Relaxed surfaces of WGe23N32 (R-3m)

Miller indices refer to the conventional cell with roughly a = 11.7 Å, c = 14.2 Å. A slab's termination, or an adsorbate's site, needn't be the most stable one. Unless it was free, the lattice is the bulk crystal's, which may come from another functional.

A (10-11) slab (46 Ge, 64 N and 2 W atoms, net moment 2 μB), relaxed in r2SCAN with the first 54 atoms held:
112
Lattice="8.2414 0 0 -0.0118 8.2414 0 0 0 31.2309" pbc="T T F"
N 2.061 0.057 12.435
N 0.054 2.061 12.435
N 6.098 4.188 12.438
N 4.179 6.104 12.438
W 0.001 0.001 12.505
Ge 2.075 2.078 12.497
Ge 4.115 4.121 12.505
Ge 6.156 6.165 12.514
N 4.052 2.139 12.573
N 2.133 4.055 12.573
N 8.177 6.182 12.576
N 6.17 8.186 12.576
Ge 7.201 3.118 13.549
Ge 3.107 7.206 13.549
N 2.123 2.126 14.496
N 4.049 4.055 14.502
N 6.242 6.251 14.496
Ge 6.174 0.003 14.593
N 6.109 2.001 14.641
Ge 4.118 2.063 14.572
Ge 2.057 4.121 14.572
N 1.992 6.112 14.641
Ge -0.006 6.174 14.593
N 8.153 8.164 14.595
N 4.19 0.07 14.652
N 0.064 4.19 14.652
Ge 1.034 1.035 15.627
Ge 5.141 5.148 15.604
Ge 4.122 0.001 16.634
N 6.097 0.069 16.573
N 4.182 1.999 16.566
Ge 6.172 2.068 16.634
Ge -0.005 4.122 16.634
N 1.993 4.184 16.566
N 0.06 6.097 16.573
Ge 2.059 6.175 16.634
N 8.171 2.146 16.695
N 6.239 4.059 16.702
N 4.05 6.244 16.702
N 2.134 8.175 16.695
Ge 7.198 7.208 17.641
Ge 3.091 3.095 17.664
N 6.239 2.132 18.627
N 8.168 4.053 18.616
N 2.123 6.242 18.627
N 4.041 8.174 18.616
N 0.079 0.079 18.673
Ge 8.237 2.07 18.675
Ge 6.175 4.122 18.696
Ge 4.114 6.18 18.696
Ge 2.058 8.24 18.675
N 1.99 1.993 18.772
N 4.182 4.188 18.766
N 6.108 6.117 18.772
Ge 1.002 1.004 7.25
N 6.08 0.098 8.28
N 4.199 1.942 8.304
N 1.936 4.202 8.304
N 0.089 6.08 8.28
N 6.415 3.864 8.419
N 3.855 6.42 8.419
Ge 4.182 0.058 8.509
Ge 6.11 1.98 8.521
N 8.208 2.057 8.473
Ge 0.052 4.182 8.509
Ge 1.971 6.113 8.521
N 2.046 8.211 8.473
Ge 3.088 3.092 9.283
Ge 7.161 7.172 9.258
Ge 2.075 0.008 10.413
Ge 0.005 2.075 10.413
N 8.179 4.049 10.439
Ge 6.164 4.116 10.376
Ge 4.107 6.17 10.376
N 4.038 8.185 10.439
N 1.967 1.97 10.529
N 6.251 2.106 10.455
N 4.176 4.182 10.457
N 6.089 6.098 10.463
N 2.097 6.254 10.455
N 8.224 8.236 10.518
Ge 5.117 1.045 11.485
Ge 1.038 5.118 11.485
Ge 5.155 1.029 19.673
Ge 1.021 5.156 19.673
N 8.235 2.038 20.722
N 4.089 2.126 20.741
N 2.12 4.092 20.741
N 6.117 4.194 20.709
N 4.186 6.123 20.709
Ge 6.176 6.185 20.735
N 8.172 6.237 20.746
N 2.026 8.238 20.722
N 6.225 8.181 20.746
Ge 2.141 2.144 20.751
Ge 4.154 4.16 20.784
W 0.114 0.114 21.009
Ge 7.137 3.091 21.928
Ge 3.081 7.141 21.928
Ge 6.01 0.027 22.663
Ge 4.118 1.982 22.679
N 2.247 2.25 22.694
Ge 1.976 4.121 22.679
Ge 0.019 6.01 22.663
N 4.115 4.121 22.755
N 6.303 6.312 22.754
N 8.097 8.108 22.758
N 4.16 0.047 22.915
N 6.019 1.919 22.928
N 0.041 4.16 22.915
N 1.91 6.021 22.928
Ge 5.135 5.143 23.945

A (10-11) slab (46 Ge, 64 N and 2 W atoms, net moment 1.4 μB), relaxed in r2SCAN with the first 46 atoms held:
112
Lattice="8.2414 0 0 -0.0118 8.2414 0 0 0 30.2815" pbc="T T F"
N 8.171 2.145 11.63
N 6.238 4.058 11.637
N 4.049 6.244 11.637
N 2.134 8.174 11.63
Ge 3.09 3.095 12.599
Ge 7.197 7.208 12.576
N 0.078 0.078 13.608
N 6.239 2.131 13.562
Ge 8.237 2.069 13.61
Ge 6.174 4.122 13.631
N 8.167 4.052 13.551
N 2.122 6.242 13.562
Ge 4.113 6.18 13.631
Ge 2.057 8.24 13.61
N 4.041 8.173 13.551
N 1.989 1.992 13.707
N 4.182 4.188 13.701
N 6.108 6.116 13.708
Ge 5.124 1.037 14.654
Ge 1.03 5.125 14.654
N 2.061 0.057 15.627
N 0.054 2.061 15.627
N 6.098 4.188 15.63
N 4.179 6.104 15.63
W 0.001 0.001 15.698
Ge 2.075 2.078 15.689
Ge 4.115 4.121 15.698
Ge 6.156 6.165 15.706
N 4.052 2.139 15.765
N 2.133 4.055 15.765
N 8.177 6.182 15.768
N 6.17 8.186 15.768
Ge 7.201 3.118 16.741
Ge 3.107 7.206 16.741
N 2.123 2.126 17.688
N 4.049 4.055 17.694
N 6.242 6.251 17.688
Ge 6.174 0.003 17.785
N 4.19 0.07 17.844
N 6.109 2.001 17.833
Ge 4.118 2.063 17.764
Ge 2.057 4.121 17.764
N 0.064 4.19 17.844
N 1.992 6.112 17.833
Ge -0.006 6.174 17.785
N 8.153 8.164 17.788
N 6.04 4.207 7.348
N 4.199 6.046 7.348
W 0.109 0.109 7.464
N 8.237 1.984 7.467
N 3.951 2.192 7.531
N 2.187 3.954 7.531
N 8.001 6.381 7.491
N 6.369 8.01 7.491
N 1.972 8.24 7.467
Ge 2.059 2.062 7.642
Ge 4.138 4.144 7.579
Ge 6.06 6.069 7.594
Ge 7.127 3.176 8.401
Ge 3.165 7.132 8.401
Ge 6.172 0.003 9.472
N 4.201 0.053 9.541
N 6.109 1.991 9.542
N 2.104 2.107 9.543
Ge 4.127 2.062 9.481
Ge 2.056 4.13 9.481
N 4.062 4.068 9.53
N 0.047 4.201 9.541
N 1.982 6.112 9.542
Ge -0.006 6.172 9.472
N 6.241 6.25 9.516
N 8.205 8.216 9.48
Ge 1.043 1.044 10.596
Ge 5.144 5.152 10.578
N 6.12 0.074 11.487
N 4.189 1.984 11.504
Ge 6.173 2.065 11.548
Ge 8.231 4.13 11.541
N 1.978 4.192 11.504
N 0.065 6.12 11.487
Ge 2.056 6.176 11.548
Ge 4.118 8.236 11.541
Ge 1.039 1.041 18.799
Ge 5.14 5.148 18.769
Ge 4.129 0.014 19.839
N 6.107 0.07 19.791
N 4.183 1.998 19.777
Ge 6.168 2.058 19.831
N 8.172 2.137 19.843
Ge 0.008 4.129 19.839
N 6.244 4.057 19.834
N 1.992 4.186 19.777
N 0.061 6.107 19.791
Ge 2.049 6.171 19.831
N 4.048 6.25 19.834
N 2.125 8.175 19.843
Ge 3.089 3.093 20.938
Ge 7.202 7.212 20.942
Ge 6.115 4.184 21.745
Ge 4.176 6.121 21.745
Ge 2.002 0.062 21.751
Ge 0.059 2.002 21.751
N 6.272 2.16 21.834
N 8.141 4.025 21.842
N 2.151 6.276 21.834
N 4.013 8.147 21.842
N 0.094 0.095 21.98
N 1.968 1.97 21.979
N 4.208 4.214 21.98
N 6.082 6.09 21.981
Ge 5.146 1.039 22.996
Ge 1.032 5.147 22.996
